Relaxed point defects in K8Bi7SbO24 (R3)

Each is one defect in a periodic cell, named by the atoms that it adds and removes. Nearby atoms may have rearranged, and its site needn't be the most stable one. Unless it was free, the lattice is the bulk crystal's, which may come from another functional.

O in place of one K atom (Bi14K15O49Sb2, charge -3), loosely relaxed in r2SCAN:
80
Lattice="-5.6564 -9.7973 0 -11.3129 0 0 0 -6.5315 -12.182" pbc="T T T"
O -5.693 -13.04 -12.181
K -14.813 -14.47 -11.874
K -7.996 -14.287 -11.832
K -5.539 -10.418 -11.828
K -11.34 -9.791 -11.737
O -6 -14.678 -10.321
O -12.106 -14.557 -10.251
O -9.796 -12.925 -10.252
O -15.348 -12.549 -10.308
O -6.917 -11.928 -10.309
O -9.115 -9.806 -10.312
O -3.378 -9.667 -10.331
O -6.688 -7.997 -10.331
O -12.416 -7.872 -10.308
O -9.465 -6.905 -10.326
O -3.837 -6.668 -10.328
O -12.302 -11.735 -10.236
Bi -5.659 -6.473 -9.267
Sb -11.389 -13.075 -9.05
Bi -8.593 -11.528 -9.14
Bi -14.112 -11.363 -9.136
Bi -8.412 -8.232 -9.051
Bi -11.215 -6.539 -9.144
Bi -5.654 -13.042 -8.992
Bi -2.806 -8.084 -9.046
O -5.153 -4.841 -7.963
O -12.98 -12.747 -7.905
O -10.305 -11.827 -7.903
O -4.538 -7.713 -7.904
O -7.269 -6.87 -7.907
O -1.615 -6.829 -7.851
O -7.405 -12.783 -7.811
O -4.502 -11.708 -7.809
O -7.956 -9.894 -7.842
O -13.58 -9.768 -7.835
O -10.131 -7.83 -7.849
O -10.701 -4.9 -7.815
K -11.281 -9.793 -6.554
K -5.636 -9.726 -6.576
K -8.44 -4.924 -6.596
K -2.911 -4.947 -6.588
K -14.109 -11.499 -5.631
K -8.467 -11.465 -5.625
K -11.337 -6.488 -5.604
K -5.678 -6.48 -5.629
O -9.036 -6.511 -4.354
O -3.365 -6.533 -4.365
O -6.895 -4.519 -4.378
O -3.943 -3.636 -4.359
O -11.852 -11.355 -4.312
O -15.343 -9.634 -4.274
O -9.61 -9.499 -4.305
O -12.4 -8.524 -4.305
O -6.62 -8.547 -4.293
O -12.501 -4.545 -4.291
O -9.657 -3.61 -4.299
O -6.264 -11.304 -4.23
Bi -14.174 -8.212 -3.183
Bi -8.398 -8.174 -3.183
Bi -5.675 -3.27 -3.186
Bi -11.356 -3.216 -3.104
Bi -11.279 -9.784 -2.971
Sb -5.634 -9.805 -3.045
Bi -8.519 -4.896 -3.016
Bi -2.855 -4.919 -3.011
O -7.29 -9.557 -1.969
O -4.605 -8.488 -1.999
O -4.655 -4.69 -1.969
O -13.523 -6.6 -1.911
O -7.8 -6.549 -1.948
O -7.393 -3.485 -1.921
O -10.692 -1.558 -1.903
O -13.042 -9.446 -1.837
O -10.067 -8.47 -1.837
O -10.279 -4.583 -1.833
O -1.743 -3.503 -1.831
O -5.066 -1.696 -1.85
K -11.372 -6.682 -0.388
K -8.385 -1.602 -0.403
K -2.893 -1.459 -0.408

O in place of one K atom (Bi14K15O49Sb2, charge +2, atomic moments summing to 0.9 μB), loosely relaxed in r2SCAN:
80
Lattice="-5.6564 -9.7973 0 -11.3129 0 0 0 -6.5315 -12.182" pbc="T T T"
K -14.103 -14.691 -11.755
K -11.372 -9.919 -11.836
K -5.687 -9.76 -11.817
K -8.379 -14.68 -11.661
O -11.879 -14.576 -10.377
O -12.356 -11.852 -10.351
O -6.921 -11.69 -10.422
O -3.475 -9.895 -10.363
O -12.519 -8.009 -10.434
O -6.815 -7.816 -10.425
O -3.89 -6.927 -10.424
O -9.616 -6.841 -10.388
O -15.414 -12.787 -10.346
O -9.746 -12.809 -10.322
O -9.208 -9.662 -10.337
O -6.225 -14.674 -9.813
Bi -5.612 -6.47 -9.288
Bi -14.092 -11.54 -9.223
Bi -8.701 -11.366 -9.22
Bi -11.352 -6.8 -9.244
Sb -11.346 -13.095 -9.112
Bi -5.795 -12.784 -9.084
Bi -2.909 -8.284 -9.1
Bi -8.411 -8.109 -9.077
O -13.036 -12.945 -8.048
O -10.401 -11.712 -8.002
O -7.262 -6.756 -7.97
O -5.032 -4.831 -8.042
O -7.51 -12.647 -7.923
O -13.571 -9.931 -7.938
O -7.953 -9.825 -7.933
O -4.592 -7.816 -7.948
O -1.638 -7.033 -7.931
O -4.461 -11.855 -7.813
O -10.055 -7.587 -7.823
K -2.875 -5.069 -6.647
O -11.426 -4.937 -6.619
K -5.656 -9.794 -6.487
K -11.285 -9.472 -6.502
K -8.678 -5.048 -6.55
K -13.962 -11.459 -5.669
K -5.694 -6.484 -5.674
K -8.579 -11.478 -5.636
O -11.537 -5.417 -5.411
O -12.355 -4.533 -4.611
O -11.739 -11.35 -4.341
O -3.405 -6.601 -4.306
O -9.006 -6.501 -4.256
O -6.821 -4.564 -4.328
O -3.9 -3.737 -4.331
O -9.52 -3.532 -4.31
O -6.291 -11.256 -4.195
O -15.324 -9.675 -4.182
O -9.523 -9.512 -4.232
O -12.342 -8.499 -4.244
O -6.573 -8.477 -4.179
Bi -5.656 -3.243 -3.183
Bi -11.201 -3.121 -3.174
Bi -14.104 -8.284 -3.149
Bi -8.385 -8.16 -3.101
Bi -11.214 -9.788 -2.954
Sb -5.622 -9.752 -2.96
Bi -2.946 -5.034 -2.984
Bi -8.462 -4.903 -2.989
O -1.658 -3.623 -2.137
O -4.495 -8.516 -1.876
O -10.241 -4.507 -1.89
O -7.338 -3.514 -1.883
O -5.024 -1.715 -1.853
O -12.973 -9.487 -1.797
O -7.215 -9.431 -1.821
O -10.018 -8.537 -1.756
O -13.564 -6.62 -1.842
O -7.9 -6.542 -1.778
O -4.62 -4.591 -1.845
O -10.765 -1.546 -1.843
K -2.744 -1.649 -0.601
K -11.243 -6.578 -0.532
K -5.628 -6.591 -0.498
K -8.522 -1.628 -0.492

O in place of one Bi atom (Bi13K16O49Sb2, charge +1), loosely relaxed in r2SCAN:
80
Lattice="-5.6564 -9.7973 0 -11.3129 0 0 0 -6.5315 -12.182" pbc="T T T"
K -5.669 -9.868 -11.832
K -11.148 -9.775 -11.721
K -13.831 -14.686 -11.559
K -8.695 -14.65 -11.54
O -12.533 -7.832 -10.485
O -6.293 -14.668 -10.378
O -9.76 -12.417 -10.439
O -12.429 -11.712 -10.403
O -3.423 -9.806 -10.376
O -4.216 -7.067 -10.352
O -15.285 -12.869 -10.313
O -6.696 -11.762 -10.343
O -8.735 -9.535 -10.334
O -9.449 -6.8 -10.272
O -6.287 -8.059 -9.977
O -11.573 -14.534 -9.931
O -5.374 -7.183 -9.428
Bi -11.308 -6.543 -9.286
Sb -11.275 -12.715 -9.152
Bi -14.189 -11.475 -9.204
Bi -8.417 -11.321 -9.209
Bi -2.766 -8.246 -9.114
Bi -5.691 -13.108 -9.035
Bi -8.467 -8.076 -8.801
O -5.094 -4.745 -8.605
O -4.676 -7.832 -8.15
O -7.474 -12.779 -7.955
O -12.872 -12.622 -7.976
O -10.178 -11.629 -7.967
O -10.438 -7.981 -8.017
O -1.775 -6.781 -8.034
O -4.503 -11.788 -7.868
O -13.629 -9.852 -7.88
O -10.772 -4.997 -7.918
O -7.936 -9.871 -7.774
O -7.488 -6.89 -7.587
K -3.082 -4.921 -6.689
K -8.484 -4.745 -6.601
K -5.655 -9.773 -6.482
K -11.345 -9.831 -6.446
K -5.768 -6.532 -5.684
K -8.494 -11.464 -5.594
K -14.139 -11.435 -5.58
K -11.321 -6.519 -5.631
O -11.891 -11.353 -4.252
O -3.439 -6.558 -4.304
O -12.533 -4.553 -4.341
O -6.874 -4.573 -4.308
O -3.983 -3.653 -4.336
O -9.641 -3.611 -4.307
O -6.291 -11.262 -4.194
O -15.361 -9.612 -4.169
O -9.6 -9.499 -4.215
O -12.414 -8.505 -4.228
O -9.061 -6.52 -4.24
O -6.607 -8.487 -4.139
Bi -5.688 -3.266 -3.151
Bi -11.366 -3.221 -3.157
Bi -14.18 -8.214 -3.095
Bi -8.417 -8.167 -3.066
Bi -8.522 -4.891 -2.976
Bi -2.864 -4.931 -3.023
Bi -11.283 -9.779 -2.919
Sb -5.653 -9.802 -2.939
O -4.609 -4.598 -1.872
O -7.373 -3.515 -1.856
O -10.793 -1.603 -1.862
O -7.277 -9.479 -1.818
O -4.533 -8.593 -1.813
O -13.637 -6.588 -1.818
O -7.936 -6.538 -1.763
O -10.245 -4.488 -1.831
O -1.69 -3.612 -1.842
O -5.073 -1.697 -1.817
O -13.005 -9.417 -1.747
O -10.091 -8.49 -1.742
K -11.322 -6.455 -0.594
K -2.784 -1.648 -0.565
K -5.619 -6.644 -0.481
K -8.554 -1.565 -0.518

O in place of one Bi atom (Bi13K16O49Sb2, charge +3), loosely relaxed in r2SCAN:
80
Lattice="-5.6564 -9.7973 0 -11.3129 0 0 0 -6.5315 -12.182" pbc="T T T"
K -8.736 -14.741 -11.864
K -14.017 -14.773 -11.835
K -11.366 -9.737 -11.825
K -5.604 -9.65 -11.774
O -11.84 -14.563 -10.357
O -9.739 -12.733 -10.398
O -9.128 -9.597 -10.418
O -6.855 -7.768 -10.382
O -3.926 -6.95 -10.377
O -9.67 -6.783 -10.433
O -12.258 -11.789 -10.332
O -3.41 -9.854 -10.276
O -12.483 -7.899 -10.301
O -6.756 -14.477 -10.12
O -15.241 -12.985 -10.101
Bi -8.766 -11.268 -9.267
Bi -13.923 -11.413 -9.169
Bi -11.353 -6.471 -9.247
Bi -5.62 -6.471 -9.222
Sb -11.288 -13.108 -9.119
Bi -8.482 -8.007 -9.065
O -7.544 -13.981 -9.033
Bi -2.835 -8.154 -9.004
O -16.116 -13.173 -8.923
O -7.181 -12.654 -8.693
O -10.207 -4.659 -8.293
O -12.903 -12.807 -7.983
O -15.739 -12.126 -8.005
O -10.296 -11.765 -7.984
O -7.978 -9.806 -7.958
O -4.985 -4.817 -8.021
O -4.56 -7.788 -7.882
O -10.174 -7.585 -7.877
O -1.616 -6.762 -7.875
O -7.275 -6.745 -7.909
O -13.61 -9.846 -7.807
K -5.649 -9.856 -6.525
K -11.255 -9.705 -6.534
K -2.838 -4.857 -6.471
K -8.371 -4.848 -6.408
K -5.646 -6.511 -5.568
K -14.028 -11.387 -5.491
K -8.58 -11.412 -5.524
K -11.313 -6.566 -5.475
O -11.752 -11.41 -4.304
O -9.653 -9.404 -4.323
O -12.494 -8.603 -4.342
O -3.36 -6.512 -4.298
O -9.011 -6.434 -4.259
O -12.459 -4.558 -4.278
O -9.563 -3.548 -4.255
O -6.317 -11.28 -4.223
O -15.428 -9.588 -4.232
O -6.673 -8.512 -4.235
O -6.8 -4.576 -4.214
O -3.898 -3.654 -4.247
Bi -14.21 -8.227 -3.16
Bi -8.452 -8.134 -3.146
Bi -5.608 -3.264 -3.08
Bi -11.32 -3.188 -3.142
Bi -11.31 -9.785 -2.996
Sb -5.706 -9.778 -2.996
Bi -2.802 -4.936 -2.945
Bi -8.473 -4.849 -2.915
O -13.075 -9.5 -1.866
O -7.334 -9.448 -1.877
O -4.603 -8.523 -1.893
O -10.181 -8.408 -1.883
O -10.835 -1.536 -1.87
O -13.62 -6.642 -1.814
O -7.943 -6.555 -1.774
O -4.522 -4.557 -1.76
O -10.186 -4.421 -1.778
O -1.631 -3.613 -1.798
O -5.041 -1.635 -1.812
O -7.266 -3.561 -1.748
K -11.331 -6.431 -0.585
K -8.584 -1.637 -0.588
K -5.644 -6.594 -0.517
K -2.752 -1.617 -0.545

O in place of one Bi atom (Bi13K16O49Sb2, charge -1), loosely relaxed in r2SCAN:
80
Lattice="-5.6564 -9.7973 0 -11.3129 0 0 0 -6.5315 -12.182" pbc="T T T"
K -14.28 -14.844 -11.62
K -8.307 -14.734 -11.635
K -11.375 -9.626 -11.631
K -5.668 -9.807 -11.443
O -5.802 -14.978 -10.605
O -1.104 -7.335 -10.606
O -10.065 -7.102 -10.585
O -15.222 -12.663 -10.412
O -6.757 -12.156 -10.441
O -9.025 -9.885 -10.403
O -3.096 -9.575 -10.435
O -7.146 -7.687 -10.438
O -4.06 -6.844 -10.409
O -12.037 -14.507 -10.264
O -9.708 -12.959 -10.262
O -12.219 -11.717 -10.257
O -11.328 -6.54 -10.05
Bi -8.459 -11.57 -9.235
Bi -14.047 -11.344 -9.231
Bi -5.8 -6.484 -9.24
Bi -5.519 -13.153 -8.983
Sb -11.316 -13.062 -9.036
Bi -8.623 -8.254 -8.97
Bi -2.852 -8.009 -8.979
O -4.474 -11.565 -8.026
O -7.739 -9.957 -8.048
O -4.756 -7.901 -8.042
O -7.34 -12.773 -7.897
O -12.943 -12.683 -7.939
O -10.171 -11.843 -7.943
O -13.584 -9.773 -7.888
O -7.397 -6.846 -7.9
O -5.173 -4.866 -7.947
O -10.168 -8.113 -7.768
O -1.922 -6.729 -7.817
O -10.528 -4.812 -7.836
K -11.366 -9.944 -6.515
K -5.647 -9.805 -6.538
K -8.373 -4.861 -6.517
K -2.93 -4.809 -6.519
K -11.321 -6.542 -5.979
K -14.18 -11.419 -5.669
K -8.456 -11.408 -5.682
K -5.666 -6.572 -5.679
O -11.971 -11.403 -4.187
O -6.25 -11.311 -4.221
O -15.376 -9.556 -4.218
O -9.657 -9.576 -4.219
O -12.434 -8.477 -4.239
O -6.678 -8.541 -4.223
O -9.082 -6.529 -4.245
O -3.47 -6.46 -4.22
O -6.78 -4.66 -4.194
O -12.446 -4.603 -4.242
O -9.526 -3.578 -4.22
O -3.904 -3.538 -4.196
Bi -14.205 -8.165 -3.11
Bi -8.469 -8.219 -3.116
Bi -5.666 -3.269 -3.05
Bi -11.292 -3.223 -3.112
Sb -5.664 -9.801 -3.002
Bi -11.358 -9.778 -2.919
Bi -8.49 -4.948 -2.924
Bi -2.8 -4.877 -2.925
O -7.309 -9.549 -1.901
O -4.625 -8.503 -1.9
O -10.718 -1.554 -1.899
O -13.114 -9.441 -1.783
O -10.126 -8.497 -1.771
O -13.625 -6.583 -1.772
O -7.9 -6.638 -1.791
O -10.216 -4.522 -1.776
O -1.632 -3.523 -1.789
O -4.5 -4.478 -1.73
O -7.298 -3.671 -1.731
O -5.199 -1.656 -1.729
K -5.57 -6.505 -0.526
K -8.51 -1.729 -0.522
K -2.907 -1.574 -0.521
K -11.326 -6.535 -0.397

O in place of one Bi atom (Bi13K16O49Sb2, charge -3), loosely relaxed in r2SCAN:
80
Lattice="-5.6564 -9.7973 0 -11.3129 0 0 0 -6.5315 -12.182" pbc="T T T"
K -14.107 -14.808 -11.761
K -8.537 -14.628 -11.712
K -11.315 -9.79 -11.704
K -5.591 -9.785 -11.708
O -14.978 -12.669 -10.774
O -7.004 -11.547 -10.631
O -6.353 -14.858 -10.523
O -3.366 -9.791 -10.374
O -6.84 -7.798 -10.387
O -9.597 -6.861 -10.376
O -11.882 -14.522 -10.299
O -3.901 -6.881 -10.345
O -9.654 -12.873 -10.232
O -12.16 -11.712 -10.229
O -9.249 -9.704 -10.196
O -12.446 -8.058 -10.209
Bi -14.089 -11.622 -9.353
Bi -11.393 -6.449 -9.276
Bi -8.386 -11.439 -9.193
Bi -5.659 -6.469 -9.241
Sb -11.211 -13.032 -9.036
Bi -2.874 -8.263 -9.012
Bi -8.527 -8.095 -9.029
O -5.333 -13.259 -8.265
O -12.88 -12.833 -7.979
O -7.334 -6.68 -7.954
O -4.994 -4.866 -7.978
O -10.21 -11.752 -7.926
O -13.823 -10.036 -7.853
O -4.673 -7.903 -7.945
O -1.724 -6.909 -7.854
O -15.617 -12.419 -7.764
O -7.98 -9.669 -7.819
O -10.238 -7.545 -7.845
O -10.816 -4.8 -7.753
O -7.418 -12.339 -7.638
K -5.648 -10.224 -6.787
K -11.353 -9.724 -6.801
K -2.678 -4.739 -6.69
K -8.475 -4.843 -6.556
K -5.625 -6.573 -5.722
K -14.01 -11.464 -5.621
K -8.657 -11.34 -5.613
K -11.355 -6.588 -5.59
O -11.754 -11.411 -4.332
O -9.682 -9.363 -4.322
O -12.489 -8.616 -4.338
O -3.385 -6.545 -4.309
O -9.068 -6.446 -4.254
O -6.804 -4.611 -4.285
O -3.852 -3.662 -4.282
O -6.35 -11.301 -4.192
O -15.417 -9.652 -4.241
O -6.666 -8.507 -4.235
O -12.422 -4.624 -4.237
O -9.573 -3.535 -4.243
Bi -14.215 -8.257 -3.164
Bi -8.449 -8.137 -3.128
Bi -5.594 -3.295 -3.147
Bi -11.331 -3.205 -3.11
Bi -11.304 -9.799 -2.991
Sb -5.704 -9.79 -3.017
Bi -2.795 -4.973 -2.96
Bi -8.471 -4.861 -2.949
O -13.1 -9.576 -1.873
O -7.349 -9.527 -1.916
O -4.638 -8.489 -1.933
O -13.505 -6.685 -1.875
O -7.294 -3.482 -1.865
O -4.975 -1.676 -1.868
O -10.765 -1.533 -1.88
O -10.16 -8.436 -1.83
O -7.877 -6.554 -1.811
O -4.569 -4.649 -1.847
O -10.204 -4.483 -1.784
O -1.673 -3.583 -1.795
K -11.316 -6.476 -0.373
K -8.544 -1.733 -0.377
K -2.757 -1.591 -0.386
K -5.682 -6.544 -0.121

O in place of one Bi atom (Bi13K16O49Sb2, charge +2, atomic moments summing to 0.9 μB), loosely relaxed in r2SCAN:
80
Lattice="-5.6564 -9.7973 0 -11.3129 0 0 0 -6.5315 -12.182" pbc="T T T"
K -8.757 -14.683 -11.883
K -11.222 -9.779 -11.769
K -5.689 -9.636 -11.755
K -14.037 -14.767 -11.749
O -9.791 -12.651 -10.523
O -11.856 -14.48 -10.359
O -12.331 -11.734 -10.39
O -9.001 -9.571 -10.402
O -6.806 -7.682 -10.388
O -9.661 -6.835 -10.414
O -3.894 -6.873 -10.347
O -6.69 -14.659 -10.163
O -15.343 -12.866 -10.174
O -3.5 -9.806 -10.25
O -12.482 -8.024 -10.229
Bi -8.47 -11.352 -9.354
O -7.761 -14.325 -9.282
Sb -11.22 -12.98 -9.185
Bi -13.967 -11.382 -9.192
Bi -11.324 -6.586 -9.222
Bi -5.628 -6.368 -9.221
Bi -8.407 -8.058 -9.03
Bi -2.88 -8.134 -8.974
O -4.847 -13.167 -8.941
O -7.38 -13.333 -8.413
O -10.136 -4.594 -8.411
O -10.157 -11.676 -8.113
O -12.845 -12.694 -8.003
O -15.774 -12.105 -8.015
O -4.976 -4.713 -8.047
O -7.907 -9.747 -7.891
O -7.279 -6.665 -7.921
O -13.711 -9.841 -7.776
O -4.57 -7.681 -7.842
O -10.11 -7.567 -7.826
O -1.574 -6.837 -7.819
K -11.255 -9.728 -6.615
K -5.579 -9.828 -6.526
K -8.369 -4.774 -6.479
K -2.926 -5.002 -6.428
K -8.581 -11.402 -5.617
K -5.742 -6.497 -5.567
K -14.021 -11.415 -5.503
K -11.253 -6.564 -5.479
O -11.75 -11.357 -4.31
O -9.645 -9.374 -4.35
O -12.516 -8.546 -4.325
O -8.924 -6.424 -4.307
O -9.604 -3.572 -4.281
O -6.336 -11.313 -4.203
O -15.407 -9.644 -4.179
O -6.634 -8.535 -4.22
O -3.474 -6.521 -4.219
O -12.486 -4.625 -4.238
O -6.797 -4.493 -4.249
O -3.878 -3.616 -4.215
Bi -8.424 -8.123 -3.164
Bi -14.236 -8.234 -3.119
Bi -11.343 -3.23 -3.129
Bi -5.605 -3.209 -3.081
Sb -5.71 -9.821 -2.973
Bi -11.297 -9.728 -3.013
Bi -2.838 -4.937 -2.904
Bi -8.457 -4.836 -2.946
O -7.359 -9.475 -1.885
O -10.173 -8.33 -1.925
O -10.845 -1.583 -1.852
O -13.041 -9.456 -1.837
O -4.616 -8.582 -1.846
O -13.712 -6.642 -1.751
O -7.874 -6.532 -1.811
O -10.178 -4.469 -1.805
O -1.624 -3.654 -1.751
O -7.297 -3.492 -1.789
O -5.024 -1.581 -1.823
O -4.561 -4.515 -1.739
K -11.397 -6.42 -0.582
K -5.606 -6.608 -0.492
K -2.734 -1.651 -0.478
K -8.58 -1.574 -0.549

O in place of one Bi atom (Bi13K16O49Sb2, charge -2, atomic moments summing to 0.9 μB), loosely relaxed in r2SCAN:
80
Lattice="-5.6564 -9.7973 0 -11.3129 0 0 0 -6.5315 -12.182" pbc="T T T"
K -14.083 -14.828 -11.75
K -8.55 -14.646 -11.723
K -11.306 -9.783 -11.718
K -5.609 -9.755 -11.71
O -14.962 -12.719 -10.703
O -6.926 -11.554 -10.567
O -6.383 -14.851 -10.494
O -3.377 -9.804 -10.375
O -6.858 -7.78 -10.393
O -9.62 -6.871 -10.381
O -11.868 -14.514 -10.298
O -3.914 -6.893 -10.349
O -9.637 -12.868 -10.236
O -12.133 -11.692 -10.211
O -9.231 -9.706 -10.22
O -12.458 -8.072 -10.213
Bi -14.066 -11.606 -9.349
Bi -11.416 -6.465 -9.283
Bi -8.372 -11.432 -9.215
Bi -5.665 -6.468 -9.239
Sb -11.199 -13.035 -9.035
Bi -2.885 -8.266 -9.017
Bi -8.533 -8.099 -9.037
O -5.359 -13.225 -8.309
O -12.873 -12.813 -7.973
O -5.004 -4.866 -7.971
O -10.142 -11.79 -7.913
O -13.829 -10.044 -7.853
O -4.672 -7.896 -7.941
O -1.726 -6.921 -7.853
O -7.341 -6.7 -7.949
O -15.676 -12.383 -7.76
O -7.995 -9.695 -7.825
O -10.239 -7.521 -7.847
O -10.872 -4.739 -7.753
O -7.354 -12.385 -7.641
K -5.641 -10.174 -6.776
K -11.339 -9.74 -6.822
K -2.706 -4.77 -6.674
K -8.499 -4.838 -6.581
K -5.641 -6.571 -5.716
K -14.022 -11.462 -5.614
K -8.623 -11.35 -5.608
K -11.352 -6.585 -5.588
O -11.759 -11.41 -4.334
O -9.676 -9.369 -4.329
O -12.492 -8.611 -4.34
O -3.394 -6.542 -4.301
O -9.058 -6.45 -4.259
O -6.805 -4.604 -4.285
O -3.857 -3.654 -4.274
O -6.334 -11.308 -4.198
O -15.412 -9.64 -4.237
O -6.671 -8.513 -4.235
O -12.43 -4.622 -4.241
O -9.575 -3.545 -4.246
Bi -14.214 -8.252 -3.159
Bi -8.448 -8.14 -3.132
Bi -5.6 -3.288 -3.144
Bi -11.33 -3.213 -3.114
Bi -11.303 -9.795 -3.006
Sb -5.701 -9.793 -3.016
Bi -2.799 -4.97 -2.96
Bi -8.468 -4.865 -2.955
O -13.089 -9.568 -1.879
O -7.354 -9.527 -1.921
O -4.63 -8.498 -1.926
O -13.514 -6.677 -1.87
O -7.301 -3.484 -1.865
O -4.983 -1.664 -1.874
O -10.773 -1.545 -1.883
O -10.165 -8.431 -1.846
O -7.872 -6.555 -1.817
O -4.568 -4.636 -1.843
O -10.2 -4.492 -1.794
O -1.669 -3.591 -1.798
K -11.318 -6.47 -0.372
K -8.552 -1.716 -0.394
K -2.759 -1.601 -0.391
K -5.66 -6.55 -0.104

O in place of one Sb atom (Bi14K16O49Sb, charge +1, atomic moments summing to 1.6 μB), loosely relaxed in r2SCAN:
80
Lattice="-5.6564 -9.7973 0 -11.3129 0 0 0 -6.5315 -12.182" pbc="T T T"
K -8.372 -14.7 -11.786
K -11.217 -9.711 -11.808
K -14.37 -14.612 -11.741
K -5.741 -9.956 -11.736
O -12.033 -14.807 -10.593
O -12.324 -11.806 -10.618
O -6.116 -14.709 -10.424
O -4.147 -12.497 -10.42
O -6.924 -11.963 -10.381
O -3.501 -9.618 -10.442
O -6.78 -7.97 -10.371
O -12.465 -7.894 -10.376
O -9.535 -6.96 -10.388
O -3.882 -6.815 -10.427
O -9.057 -9.857 -10.29
O -9.607 -13.221 -9.912
Bi -13.923 -11.296 -9.602
Bi -5.643 -6.545 -9.328
Bi -11.271 -6.597 -9.236
O -10.727 -13.455 -9.074
Bi -5.665 -13.137 -9.073
Bi -8.488 -11.478 -9.08
Bi -2.836 -8.101 -9.08
Bi -8.444 -8.201 -9.043
O -4.834 -4.775 -8.232
O -13.571 -9.858 -8.047
O -7.285 -6.746 -7.99
O -14.379 -12.501 -7.87
O -7.856 -9.841 -7.852
O -10.176 -7.857 -7.899
O -4.556 -7.716 -7.913
O -1.641 -6.818 -7.923
O -10.704 -5.014 -7.949
O -7.259 -12.647 -7.771
O -10.086 -11.596 -7.705
O -15.74 -12.055 -7.61
K -5.557 -9.822 -6.543
K -11.399 -9.705 -6.5
K -8.494 -4.933 -6.516
K -2.779 -4.872 -6.508
K -11.299 -6.519 -5.587
K -5.656 -6.547 -5.608
K -8.436 -11.393 -5.505
K -14.111 -11.347 -5.488
O -11.846 -11.359 -4.265
O -9.655 -9.46 -4.276
O -12.435 -8.499 -4.251
O -9.005 -6.506 -4.291
O -3.388 -6.467 -4.269
O -12.454 -4.551 -4.274
O -6.805 -4.584 -4.286
O -9.564 -3.594 -4.291
O -3.906 -3.597 -4.269
O -6.198 -11.27 -4.222
O -15.365 -9.506 -4.213
O -6.64 -8.529 -4.223
Bi -8.426 -8.186 -3.135
Bi -14.179 -8.148 -3.105
Bi -5.647 -3.251 -3.124
Bi -11.287 -3.198 -3.135
Sb -5.632 -9.78 -2.984
Bi -8.485 -4.9 -2.978
Bi -2.795 -4.868 -2.951
Bi -11.309 -9.765 -2.933
O -7.28 -9.513 -1.892
O -4.591 -8.487 -1.875
O -10.674 -1.546 -1.901
O -13.051 -9.396 -1.778
O -10.078 -8.488 -1.791
O -13.599 -6.555 -1.79
O -7.91 -6.577 -1.821
O -10.219 -4.534 -1.832
O -4.541 -4.528 -1.811
O -7.323 -3.573 -1.828
O -1.641 -3.497 -1.829
O -5.132 -1.661 -1.785
K -5.664 -6.518 -0.547
K -8.433 -1.61 -0.486
K -2.853 -1.592 -0.508
K -11.301 -6.569 -0.446

O in place of one Sb atom (Bi14K16O49Sb, charge -1), loosely relaxed in r2SCAN:
80
Lattice="-5.6564 -9.7973 0 -11.3129 0 0 0 -6.5315 -12.182" pbc="T T T"
K -8.375 -14.834 -11.795
K -14.317 -14.734 -11.791
K -5.65 -9.787 -11.76
K -11.257 -9.658 -11.777
O -12.155 -14.822 -10.483
O -9.351 -12.873 -10.542
O -6.124 -14.611 -10.392
O -15.205 -12.731 -10.374
O -12.371 -11.477 -10.419
O -9.06 -9.839 -10.381
O -12.56 -7.796 -10.395
O -9.59 -6.976 -10.386
O -3.998 -6.813 -10.374
O -3.571 -9.664 -10.254
O -6.548 -11.633 -10.222
O -6.798 -8.086 -10.223
Bi -8.475 -11.607 -9.324
Bi -13.982 -11.338 -9.304
Bi -11.314 -6.533 -9.254
Bi -5.819 -6.44 -9.303
Bi -5.512 -13.045 -9.038
Bi -8.535 -8.29 -9.035
Bi -2.911 -8.053 -9.043
O -11.325 -13.069 -8.243
O -10.317 -7.911 -7.95
O -1.692 -6.705 -7.952
O -7.285 -12.768 -7.894
O -13.613 -9.719 -7.872
O -7.412 -6.918 -7.868
O -10.62 -4.981 -7.949
O -15.485 -11.866 -7.841
O -8.201 -10.057 -7.844
O -4.601 -7.471 -7.842
O -12.558 -12.532 -7.677
O -10.22 -12.271 -7.714
O -5.505 -4.64 -7.698
K -5.655 -9.79 -6.789
K -11.255 -9.985 -6.661
K -3.008 -4.863 -6.64
K -8.367 -4.771 -6.634
K -11.319 -6.543 -5.687
K -8.413 -11.49 -5.592
K -14.13 -11.337 -5.587
K -5.745 -6.568 -5.586
O -11.895 -11.396 -4.271
O -6.191 -11.312 -4.284
O -15.405 -9.509 -4.285
O -9.667 -9.529 -4.31
O -6.704 -8.594 -4.294
O -12.461 -8.523 -4.319
O -9.024 -6.519 -4.322
O -3.425 -6.467 -4.298
O -12.464 -4.56 -4.312
O -6.811 -4.611 -4.263
O -9.543 -3.599 -4.295
O -3.916 -3.599 -4.265
Bi -14.209 -8.167 -3.164
Bi -8.464 -8.217 -3.175
Bi -11.284 -3.221 -3.161
Sb -5.663 -9.801 -3.052
Bi -5.657 -3.269 -3.121
Bi -11.346 -9.774 -2.987
Bi -8.491 -4.937 -2.978
Bi -2.793 -4.89 -2.978
O -7.326 -9.587 -1.958
O -4.654 -8.465 -1.954
O -13.129 -9.487 -1.874
O -10.151 -8.442 -1.86
O -7.852 -6.631 -1.877
O -1.647 -3.498 -1.862
O -10.676 -1.545 -1.948
O -13.564 -6.592 -1.845
O -10.24 -4.566 -1.849
O -4.529 -4.542 -1.814
O -7.325 -3.604 -1.813
O -5.111 -1.651 -1.822
K -5.665 -6.477 -0.433
K -8.45 -1.659 -0.434
K -2.864 -1.657 -0.442
K -11.325 -6.537 -0.104
